Relaxed structures from a DFT study of Ru(EtCp)2 adsorbed on Ru(0001) precovered with 5.0 O per nm²

They can include metastable forms and reference structures, such as a clean host or a free molecule. Learned potentials proposed many of the starting structures, and made any amorphous part.

A slab (C14H18O8Ru101), relaxed in rev-vdW-DF2 with the first 50 atoms held:
141
Lattice="13.5531 0 0 -6.7765 11.7373 0 0 0 27.5" pbc="T T F"
Ru 0 1.565 6
Ru 2.711 1.565 6
Ru 5.421 1.565 6
Ru 8.132 1.565 6
Ru 10.842 1.565 6
Ru -1.355 3.912 6
Ru 1.355 3.912 6
Ru 4.066 3.912 6
Ru 6.777 3.912 6
Ru 9.487 3.912 6
Ru -2.711 6.26 6
Ru 0 6.26 6
Ru 2.711 6.26 6
Ru 5.421 6.26 6
Ru 8.132 6.26 6
Ru -4.066 8.607 6
Ru -1.355 8.607 6
Ru 1.355 8.607 6
Ru 4.066 8.607 6
Ru 6.776 8.607 6
Ru -5.421 10.955 6
Ru -2.711 10.955 6
Ru 0 10.955 6
Ru 2.711 10.955 6
Ru 5.421 10.955 6
Ru 1.355 0.782 8.138
Ru 4.066 0.782 8.138
Ru 6.777 0.782 8.138
Ru 9.487 0.782 8.138
Ru 12.198 0.782 8.138
Ru 0 3.13 8.138
Ru 2.711 3.13 8.138
Ru 5.421 3.13 8.138
Ru 8.132 3.13 8.138
Ru 10.843 3.13 8.138
Ru -1.355 5.477 8.138
Ru 1.355 5.477 8.138
Ru 4.066 5.477 8.138
Ru 6.777 5.477 8.138
Ru 9.487 5.477 8.138
Ru -2.711 7.825 8.138
Ru 0 7.825 8.138
Ru 2.711 7.825 8.138
Ru 5.421 7.825 8.138
Ru 8.132 7.825 8.138
Ru -4.066 10.172 8.138
Ru -1.355 10.172 8.138
Ru 1.355 10.172 8.138
Ru 4.066 10.172 8.138
Ru 6.777 10.172 8.138
Ru 2.715 1.572 10.229
Ru 10.84 1.577 10.248
Ru 0.005 1.558 10.306
Ru 5.421 1.555 10.292
Ru 8.137 1.562 10.279
Ru -1.369 3.909 10.25
Ru 1.367 3.903 10.282
Ru 4.054 3.898 10.277
Ru 6.782 3.914 10.261
Ru 9.503 3.897 10.291
Ru -2.708 6.268 10.29
Ru 0.001 6.268 10.3
Ru 2.716 6.273 10.281
Ru 5.426 6.272 10.275
Ru 8.138 6.271 10.285
Ru -4.061 8.593 10.269
Ru -1.351 8.588 10.26
Ru 1.36 8.591 10.265
Ru 4.065 8.589 10.262
Ru 6.781 8.589 10.256
Ru -5.423 10.97 10.299
Ru -2.704 10.968 10.306
Ru 0.004 10.954 10.285
Ru 2.711 10.969 10.301
Ru 5.427 10.964 10.298
Ru 6.79 0.75 12.343
Ru 5.453 3.132 12.343
Ru 8.141 3.15 12.321
Ru 1.408 5.462 12.329
Ru 6.81 5.455 12.346
Ru 9.476 5.459 12.325
Ru 1.287 0.749 12.404
Ru 4.133 0.732 12.396
Ru 9.431 0.741 12.4
Ru 12.261 0.717 12.406
Ru 0.028 3.154 12.376
Ru 2.671 3.19 12.383
Ru 4.056 5.442 12.35
Ru -1.348 5.513 12.384
Ru -0.009 7.79 12.45
Ru 2.718 7.786 12.442
Ru 5.423 7.82 12.412
Ru 8.138 7.793 12.425
Ru -4.066 10.191 12.369
Ru 4.064 10.188 12.37
Ru -1.358 10.277 12.41
Ru 1.365 10.269 12.4
Ru 6.786 10.274 12.41
Ru 10.812 3.173 12.459
Ru -2.689 7.777 12.455
O 10.835 1.478 13.592
O 2.718 1.573 13.565
O -1.278 3.972 13.64
O -4.058 8.638 13.629
O 4.07 8.634 13.647
O -1.35 8.694 13.63
O 1.354 8.673 13.612
O 6.785 8.664 13.617
C 5.275 4.756 14.258
H 4.308 5.367 14.307
C 5.304 3.337 14.704
C 6.573 5.345 14.696
H 4.436 2.678 14.761
H 6.795 6.41 14.761
H 7.108 1.081 14.902
C 6.579 3.078 15.348
C 7.337 4.291 15.331
H 2.127 5.001 15.339
H 0.977 6.341 15.546
H 8.348 4.412 15.714
C 7.02 1.724 15.809
H 9.172 2.052 15.909
H 3.245 7.226 15.988
C 1.699 5.702 16.076
H 6.216 1.264 16.407
Ru 5.481 4.653 16.456
C 8.35 1.706 16.554
C 2.782 6.556 16.734
H 1.14 5.107 16.813
H 8.594 0.683 16.873
H 8.316 2.346 17.449
C 3.859 5.776 17.434
H 2.312 7.227 17.477
H 2.996 3.71 17.672
H 5.489 7.309 17.662
C 3.819 4.398 17.846
C 5.138 6.295 17.844
C 5.052 4.076 18.504
C 5.869 5.256 18.505
H 5.315 3.112 18.932
H 6.866 5.346 18.928

A slab (C14H18O8Ru101), relaxed in rev-vdW-DF2 with the first 50 atoms held:
141
Lattice="13.5531 0 0 -6.7765 11.7373 0 0 0 27.5" pbc="T T F"
Ru 0 1.565 6
Ru 2.711 1.565 6
Ru 5.421 1.565 6
Ru 8.132 1.565 6
Ru 10.842 1.565 6
Ru -1.355 3.912 6
Ru 1.355 3.912 6
Ru 4.066 3.912 6
Ru 6.777 3.912 6
Ru 9.487 3.912 6
Ru -2.711 6.26 6
Ru 0 6.26 6
Ru 2.711 6.26 6
Ru 5.421 6.26 6
Ru 8.132 6.26 6
Ru -4.066 8.607 6
Ru -1.355 8.607 6
Ru 1.355 8.607 6
Ru 4.066 8.607 6
Ru 6.776 8.607 6
Ru -5.421 10.955 6
Ru -2.711 10.955 6
Ru 0 10.955 6
Ru 2.711 10.955 6
Ru 5.421 10.955 6
Ru 1.355 0.782 8.138
Ru 4.066 0.782 8.138
Ru 6.777 0.782 8.138
Ru 9.487 0.782 8.138
Ru 12.198 0.782 8.138
Ru 0 3.13 8.138
Ru 2.711 3.13 8.138
Ru 5.421 3.13 8.138
Ru 8.132 3.13 8.138
Ru 10.843 3.13 8.138
Ru -1.355 5.477 8.138
Ru 1.355 5.477 8.138
Ru 4.066 5.477 8.138
Ru 6.777 5.477 8.138
Ru 9.487 5.477 8.138
Ru -2.711 7.825 8.138
Ru 0 7.825 8.138
Ru 2.711 7.825 8.138
Ru 5.421 7.825 8.138
Ru 8.132 7.825 8.138
Ru -4.066 10.172 8.138
Ru -1.355 10.172 8.138
Ru 1.355 10.172 8.138
Ru 4.066 10.172 8.138
Ru 6.777 10.172 8.138
Ru 2.719 1.57 10.226
Ru 0.01 1.552 10.295
Ru 5.421 1.558 10.293
Ru 8.135 1.564 10.276
Ru 10.844 1.579 10.266
Ru -1.369 3.903 10.264
Ru 1.364 3.898 10.278
Ru 4.054 3.898 10.273
Ru 6.784 3.91 10.274
Ru 9.502 3.898 10.265
Ru -2.703 6.268 10.294
Ru -0.002 6.264 10.29
Ru 2.707 6.277 10.281
Ru 5.418 6.278 10.277
Ru 8.138 6.277 10.307
Ru -4.069 8.595 10.255
Ru -1.353 8.591 10.293
Ru 1.365 8.599 10.253
Ru 4.061 8.591 10.262
Ru 6.783 8.593 10.258
Ru -5.414 10.965 10.304
Ru -2.715 10.972 10.293
Ru 0.013 10.959 10.274
Ru 2.7 10.953 10.3
Ru 5.429 10.96 10.297
Ru 6.8 0.775 12.342
Ru 1.407 5.442 12.323
Ru -1.356 10.24 12.322
Ru 1.292 0.746 12.405
Ru 4.13 0.731 12.397
Ru 9.448 0.711 12.396
Ru 12.261 0.711 12.403
Ru 5.461 3.133 12.352
Ru 8.093 3.122 12.37
Ru 0.02 3.151 12.363
Ru 2.674 3.185 12.374
Ru 4.053 5.438 12.352
Ru 6.761 5.486 12.351
Ru 9.46 5.491 12.371
Ru -1.319 5.568 12.406
Ru -2.623 7.777 12.408
Ru -0.072 7.79 12.4
Ru 2.722 7.792 12.437
Ru 5.418 7.828 12.417
Ru 8.156 7.787 12.429
Ru -4.03 10.191 12.377
Ru 4.058 10.195 12.379
Ru 1.324 10.264 12.401
Ru 6.794 10.268 12.41
Ru 10.846 3.136 12.489
O 10.855 1.405 13.619
O 2.721 1.573 13.563
O -1.223 4.008 13.639
O 9.363 3.966 13.647
O -3.951 8.619 13.608
O 1.251 8.644 13.579
O 6.805 8.673 13.617
O 4.063 8.654 13.654
C 5.195 4.827 14.247
H 4.193 5.407 14.284
C 5.252 3.424 14.742
C 6.443 5.475 14.744
H 4.414 2.725 14.753
H 6.632 6.548 14.767
H 7.173 1.284 15.098
H 1.933 4.694 15.235
H 0.602 5.87 15.343
C 6.487 3.24 15.473
C 7.189 4.484 15.478
H 2.718 7.08 15.788
H 8.169 4.653 15.914
C 1.39 5.366 15.922
C 6.97 1.92 15.988
H 9.075 2.397 16.261
H 6.149 1.416 16.526
Ru 5.25 4.809 16.452
C 2.327 6.391 16.558
H 0.891 4.736 16.674
C 8.231 1.997 16.842
H 8.515 0.997 17.195
C 3.477 5.799 17.321
H 1.75 7.029 17.253
H 4.905 7.53 17.445
H 8.079 2.641 17.723
H 2.861 3.666 17.703
C 4.675 6.497 17.702
C 3.592 4.46 17.833
C 4.84 4.34 18.53
C 5.511 5.607 18.451
H 6.48 5.849 18.881
H 5.207 3.449 19.034

A slab (C14H18O8Ru101), relaxed in rev-vdW-DF2 with the first 50 atoms held:
141
Lattice="13.5531 0 0 -6.7765 11.7373 0 0 0 27.5" pbc="T T F"
Ru 0 1.565 6
Ru 2.711 1.565 6
Ru 5.421 1.565 6
Ru 8.132 1.565 6
Ru 10.842 1.565 6
Ru -1.355 3.912 6
Ru 1.355 3.912 6
Ru 4.066 3.912 6
Ru 6.777 3.912 6
Ru 9.487 3.912 6
Ru -2.711 6.26 6
Ru 0 6.26 6
Ru 2.711 6.26 6
Ru 5.421 6.26 6
Ru 8.132 6.26 6
Ru -4.066 8.607 6
Ru -1.355 8.607 6
Ru 1.355 8.607 6
Ru 4.066 8.607 6
Ru 6.776 8.607 6
Ru -5.421 10.955 6
Ru -2.711 10.955 6
Ru 0 10.955 6
Ru 2.711 10.955 6
Ru 5.421 10.955 6
Ru 1.355 0.782 8.138
Ru 4.066 0.782 8.138
Ru 6.777 0.782 8.138
Ru 9.487 0.782 8.138
Ru 12.198 0.782 8.138
Ru 0 3.13 8.138
Ru 2.711 3.13 8.138
Ru 5.421 3.13 8.138
Ru 8.132 3.13 8.138
Ru 10.843 3.13 8.138
Ru -1.355 5.477 8.138
Ru 1.355 5.477 8.138
Ru 4.066 5.477 8.138
Ru 6.777 5.477 8.138
Ru 9.487 5.477 8.138
Ru -2.711 7.825 8.138
Ru 0 7.825 8.138
Ru 2.711 7.825 8.138
Ru 5.421 7.825 8.138
Ru 8.132 7.825 8.138
Ru -4.066 10.172 8.138
Ru -1.355 10.172 8.138
Ru 1.355 10.172 8.138
Ru 4.066 10.172 8.138
Ru 6.777 10.172 8.138
Ru -0.008 1.574 10.248
Ru 9.491 3.908 10.241
Ru 2.71 1.569 10.275
Ru 5.436 1.559 10.28
Ru 8.121 1.573 10.295
Ru 10.867 1.567 10.296
Ru -1.345 3.89 10.302
Ru 1.355 3.904 10.252
Ru 4.064 3.896 10.267
Ru 6.791 3.896 10.282
Ru -2.724 6.268 10.299
Ru 0.02 6.264 10.289
Ru 2.694 6.266 10.282
Ru 5.429 6.282 10.28
Ru 8.15 6.256 10.303
Ru -4.061 8.591 10.287
Ru -1.357 8.618 10.26
Ru 1.362 8.6 10.301
Ru 4.075 8.608 10.257
Ru 6.777 8.605 10.261
Ru 2.722 10.936 10.293
Ru -5.44 10.952 10.3
Ru -2.687 10.951 10.289
Ru -0.013 10.951 10.253
Ru 5.429 10.954 10.278
Ru 4.001 0.787 12.325
Ru 9.52 0.765 12.318
Ru -1.337 5.455 12.318
Ru 4.101 5.463 12.326
Ru 6.755 5.472 12.35
Ru -4.052 10.235 12.326
Ru 1.444 0.722 12.412
Ru 6.804 0.846 12.396
Ru 2.759 3.105 12.358
Ru 5.434 3.1 12.363
Ru 8.098 3.073 12.386
Ru 10.888 3.105 12.382
Ru 1.366 5.57 12.399
Ru 9.511 5.558 12.404
Ru -2.776 7.776 12.409
Ru 0.067 7.753 12.406
Ru 2.647 7.787 12.399
Ru 5.423 7.793 12.412
Ru 8.212 7.783 12.398
Ru -1.388 10.199 12.448
Ru 1.403 10.182 12.375
Ru 12.177 0.811 12.463
Ru -0.043 3.138 12.454
Ru 4 10.196 12.462
Ru 6.825 10.164 12.456
O 0.105 1.522 13.642
O 9.491 3.921 13.564
O 1.439 3.979 13.582
O -1.358 8.501 13.587
O 3.973 8.534 13.644
O 6.881 8.521 13.647
O 0.075 11.011 13.611
O 5.4 10.965 13.661
C 5.218 4.84 14.245
H 4.217 5.423 14.266
C 6.459 5.495 14.749
H 4.436 2.745 14.757
C 5.271 3.447 14.758
H 6.647 6.568 14.763
H 7.276 1.332 15.258
C 6.488 3.273 15.52
C 7.193 4.515 15.509
H 2.617 2.565 16.049
H 8.163 4.696 15.963
H 1.78 4.973 15.951
C 6.943 1.97 16.099
H 0.868 2.701 16.267
Ru 5.228 4.84 16.45
H 6.074 1.449 16.536
H 8.978 2.515 16.657
C 1.836 2.951 16.721
H 3.363 7.065 16.764
C 1.966 4.462 16.91
C 8.072 2.094 17.118
C 3.819 6.255 17.333
H 8.336 1.106 17.52
C 3.281 4.927 17.465
H 1.171 4.812 17.596
H 1.913 2.413 17.678
H 7.782 2.741 17.961
C 5.062 6.325 18.041
H 5.707 7.197 18.118
C 4.217 4.175 18.259
H 4.115 3.13 18.541
C 5.31 5.035 18.613
H 6.176 4.756 19.208

A slab (C14H18O8Ru101), relaxed in rev-vdW-DF2 with the first 50 atoms held:
141
Lattice="13.5531 0 0 -6.7765 11.7373 0 0 0 27.5" pbc="T T F"
Ru 0 1.565 6
Ru 2.711 1.565 6
Ru 5.421 1.565 6
Ru 8.132 1.565 6
Ru 10.842 1.565 6
Ru -1.355 3.912 6
Ru 1.355 3.912 6
Ru 4.066 3.912 6
Ru 6.777 3.912 6
Ru 9.487 3.912 6
Ru -2.711 6.26 6
Ru 0 6.26 6
Ru 2.711 6.26 6
Ru 5.421 6.26 6
Ru 8.132 6.26 6
Ru -4.066 8.607 6
Ru -1.355 8.607 6
Ru 1.355 8.607 6
Ru 4.066 8.607 6
Ru 6.776 8.607 6
Ru -5.421 10.955 6
Ru -2.711 10.955 6
Ru 0 10.955 6
Ru 2.711 10.955 6
Ru 5.421 10.955 6
Ru 1.355 0.782 8.138
Ru 4.066 0.782 8.138
Ru 6.777 0.782 8.138
Ru 9.487 0.782 8.138
Ru 12.198 0.782 8.138
Ru 0 3.13 8.138
Ru 2.711 3.13 8.138
Ru 5.421 3.13 8.138
Ru 8.132 3.13 8.138
Ru 10.843 3.13 8.138
Ru -1.355 5.477 8.138
Ru 1.355 5.477 8.138
Ru 4.066 5.477 8.138
Ru 6.777 5.477 8.138
Ru 9.487 5.477 8.138
Ru -2.711 7.825 8.138
Ru 0 7.825 8.138
Ru 2.711 7.825 8.138
Ru 5.421 7.825 8.138
Ru 8.132 7.825 8.138
Ru -4.066 10.172 8.138
Ru -1.355 10.172 8.138
Ru 1.355 10.172 8.138
Ru 4.066 10.172 8.138
Ru 6.777 10.172 8.138
Ru 2.718 1.57 10.23
Ru 6.781 8.598 10.248
Ru 0.009 1.555 10.295
Ru 5.419 1.554 10.291
Ru 8.134 1.564 10.28
Ru 10.844 1.585 10.266
Ru -1.367 3.907 10.26
Ru 1.368 3.898 10.275
Ru 4.054 3.904 10.277
Ru 6.782 3.908 10.271
Ru 9.501 3.902 10.267
Ru -2.711 6.277 10.306
Ru 0.004 6.277 10.296
Ru 2.714 6.274 10.269
Ru 5.415 6.273 10.266
Ru 8.137 6.277 10.306
Ru -4.065 8.589 10.268
Ru -1.349 8.588 10.264
Ru 1.355 8.598 10.253
Ru 4.062 8.584 10.289
Ru -5.43 10.966 10.3
Ru -2.706 10.968 10.308
Ru 0.01 10.956 10.29
Ru 2.701 10.963 10.286
Ru 5.436 10.967 10.285
Ru 6.794 0.767 12.345
Ru 1.39 5.443 12.319
Ru 6.764 5.477 12.344
Ru 4.068 10.172 12.305
Ru 1.297 0.743 12.403
Ru 4.136 0.725 12.4
Ru 9.437 0.722 12.395
Ru 12.269 0.722 12.405
Ru 5.458 3.128 12.352
Ru 8.097 3.129 12.364
Ru 0.017 3.162 12.361
Ru 2.678 3.174 12.373
Ru -1.313 5.523 12.384
Ru 4.054 5.476 12.358
Ru 9.464 5.512 12.385
Ru -0.007 7.786 12.449
Ru 2.793 7.795 12.393
Ru 5.35 7.823 12.37
Ru 8.164 7.789 12.441
Ru -4.073 10.19 12.376
Ru -1.351 10.274 12.409
Ru 1.393 10.265 12.396
Ru 6.755 10.268 12.401
Ru 10.856 3.15 12.49
Ru -2.704 7.783 12.478
O 10.849 1.413 13.607
O 2.725 1.565 13.569
O 9.366 3.973 13.645
O 1.45 8.644 13.574
O 6.694 8.639 13.578
O -1.338 8.708 13.636
O -1.22 4.001 13.666
O -4.065 8.674 13.667
C 5.201 4.815 14.245
H 4.2 5.393 14.293
H 4.421 2.71 14.744
C 5.262 3.405 14.723
C 6.447 5.46 14.744
H 6.637 6.533 14.771
H 7.171 1.26 15.056
H 1.932 4.701 15.234
H 0.609 5.881 15.389
C 6.501 3.219 15.451
C 7.198 4.464 15.467
H 2.738 7.057 15.849
H 8.18 4.632 15.9
C 1.398 5.355 15.946
C 6.987 1.894 15.952
H 9.099 2.362 16.187
H 6.175 1.39 16.502
Ru 5.263 4.765 16.453
C 2.345 6.355 16.606
H 0.902 4.705 16.683
C 8.264 1.962 16.782
H 8.552 0.959 17.124
H 1.775 6.981 17.317
C 3.494 5.737 17.35
H 4.93 7.458 17.531
H 8.132 2.601 17.669
H 2.87 3.597 17.669
C 3.605 4.384 17.823
C 4.695 6.419 17.752
C 4.852 4.238 18.516
C 5.528 5.504 18.474
H 6.498 5.729 18.91
H 5.216 3.331 18.991

A slab (C14H18O8Ru101), relaxed in rev-vdW-DF2 with the first 50 atoms held:
141
Lattice="13.5531 0 0 -6.7765 11.7373 0 0 0 27.5" pbc="T T F"
Ru 0 1.565 6
Ru 2.711 1.565 6
Ru 5.421 1.565 6
Ru 8.132 1.565 6
Ru 10.842 1.565 6
Ru -1.355 3.912 6
Ru 1.355 3.912 6
Ru 4.066 3.912 6
Ru 6.777 3.912 6
Ru 9.487 3.912 6
Ru -2.711 6.26 6
Ru 0 6.26 6
Ru 2.711 6.26 6
Ru 5.421 6.26 6
Ru 8.132 6.26 6
Ru -4.066 8.607 6
Ru -1.355 8.607 6
Ru 1.355 8.607 6
Ru 4.066 8.607 6
Ru 6.776 8.607 6
Ru -5.421 10.955 6
Ru -2.711 10.955 6
Ru 0 10.955 6
Ru 2.711 10.955 6
Ru 5.421 10.955 6
Ru 1.355 0.782 8.138
Ru 4.066 0.782 8.138
Ru 6.777 0.782 8.138
Ru 9.487 0.782 8.138
Ru 12.198 0.782 8.138
Ru 0 3.13 8.138
Ru 2.711 3.13 8.138
Ru 5.421 3.13 8.138
Ru 8.132 3.13 8.138
Ru 10.843 3.13 8.138
Ru -1.355 5.477 8.138
Ru 1.355 5.477 8.138
Ru 4.066 5.477 8.138
Ru 6.777 5.477 8.138
Ru 9.487 5.477 8.138
Ru -2.711 7.825 8.138
Ru 0 7.825 8.138
Ru 2.711 7.825 8.138
Ru 5.421 7.825 8.138
Ru 8.132 7.825 8.138
Ru -4.066 10.172 8.138
Ru -1.355 10.172 8.138
Ru 1.355 10.172 8.138
Ru 4.066 10.172 8.138
Ru 6.777 10.172 8.138
Ru 0.005 1.562 10.24
Ru 8.145 6.247 10.244
Ru -2.713 10.961 10.233
Ru 2.719 1.543 10.309
Ru 10.85 1.543 10.296
Ru 5.42 1.55 10.269
Ru 8.13 1.557 10.255
Ru -1.332 3.919 10.292
Ru 1.343 3.922 10.296
Ru 4.078 3.924 10.285
Ru 6.774 3.919 10.301
Ru 9.485 3.934 10.301
Ru -2.715 6.249 10.258
Ru 0.002 6.243 10.29
Ru 2.71 6.275 10.256
Ru 5.426 6.255 10.308
Ru -4.064 8.61 10.306
Ru -1.362 8.618 10.283
Ru 1.379 8.598 10.28
Ru 4.055 8.603 10.257
Ru 6.78 8.593 10.282
Ru -5.404 10.96 10.287
Ru -0.011 10.974 10.304
Ru 2.725 10.962 10.286
Ru 5.411 10.964 10.297
Ru 2.726 3.108 12.317
Ru 10.842 3.147 12.318
Ru 0.022 7.888 12.319
Ru 1.299 10.147 12.326
Ru 6.841 10.14 12.325
Ru 9.575 0.746 12.407
Ru 12.13 0.737 12.407
Ru 1.391 0.765 12.381
Ru 4.017 0.787 12.441
Ru 6.805 0.77 12.437
Ru 0.01 3.214 12.401
Ru 5.402 3.221 12.411
Ru 8.173 3.165 12.376
Ru -1.269 5.429 12.409
Ru 1.289 5.432 12.404
Ru 4.14 5.413 12.413
Ru 6.709 5.442 12.403
Ru 9.483 5.423 12.442
Ru -2.679 7.843 12.377
Ru 5.452 7.84 12.379
Ru 2.665 7.854 12.44
Ru 8.102 7.913 12.395
Ru -4.126 10.12 12.406
Ru -1.284 10.098 12.405
Ru 4.071 10.26 12.41
O -0.015 1.573 13.552
O 5.404 1.633 13.609
O 8.253 1.601 13.614
O 2.699 6.165 13.579
O -2.623 6.277 13.592
O 8.058 6.32 13.583
O 4.116 8.676 13.599
O -2.701 10.83 13.596
H 6.284 7.771 15.058
H 6.664 2.657 15.708
H 3.993 3.125 15.7
C 6.187 3.629 15.803
C 4.772 3.88 15.791
C 6.851 4.891 15.946
C 4.571 5.294 15.927
H 3.608 5.798 15.944
H 7.927 5.053 15.968
C 5.858 5.931 16.024
C 6.139 7.401 16.096
H 4.096 8.152 16.22
H 7.111 7.555 16.596
C 5.048 8.232 16.765
H 5.327 9.295 16.78
Ru 5.608 4.541 17.706
H 8.786 3.414 17.764
H 4.882 7.9 17.801
C 9.054 3.382 18.83
H 10.142 3.503 18.917
H 8.8 2.382 19.21
H 6.377 2.213 19.314
H 8.651 5.47 19.253
H 3.778 2.957 19.372
C 6.012 3.232 19.413
C 4.633 3.624 19.441
C 6.827 4.412 19.524
C 8.324 4.478 19.607
C 4.582 5.05 19.573
C 5.931 5.532 19.625
H 3.682 5.656 19.623
H 6.236 6.572 19.725
H 8.616 4.424 20.673
